Computed properties of Na4BaCS (P-6m2)

Na4BaCS was modelled from Na4SrCS (P-6m2; itself a randomly generated crystal) by replacing Sr by Ba.

How was it computed?
The geometry is from PBEsol (GPAW, 500 eV cutoff) under symmetry constraints. Values from the machine-learned potential SevenNet-l3i5 follow a separate relaxation.

Computing times, on virtual CPUs of a shared server
Method | k-points | One run
PBEsol (GPAW) | 9×9×4 | 2.3 min on 2 CPUs
r2SCAN (VASP) | 9×9×4 | not given
SevenNet-l3i5 | n/a | under 1 s on 1 CPU
One run is the wall time to compute the 7-atom cell from scratch, at fixed geometry with those k-points, plus any analysis of its bands, orbitals and charges, which differs between methods.

A machine-learned potential finds that this structure, once disturbed, distorts and gains at least 160 meV per atom. The density of states is a broadened average over interpolated bands, and can be 20% or more from the value at the Fermi level itself. The formation energy's elemental references include diamond-cubic C and the S8 molecule.

What does the calculation predict?
Method | Formation energy (eV/atom) | Volume per atom (Å³) | Density of states at E_F (states/eV per atom)
PBEsol | 0.154 | 25.04 | 0.32
SevenNet-l3i5 | 0.091 | 25.53 | n/a

It has no band gap in PBEsol.

What is known of its stability?
At 0 K, SevenNet-l3i5 finds it unstable against strain. In PBEsol it is unstable against its elements.

Where are the atoms?
The crystal is hexagonal (P-6m2). Its primitive cell in extended XYZ format, in Å:
7
Lattice="4.9143 0 0 -2.4571 4.2559 0 0 0 8.3818" pbc="T T T"
C 2.457 1.419 4.191
Na 2.457 1.419 6.987
Na 0 2.837 5.746
Na 0 2.837 2.636
Na 2.457 1.419 1.395
S 0 2.837 0
Ba 0 0 4.191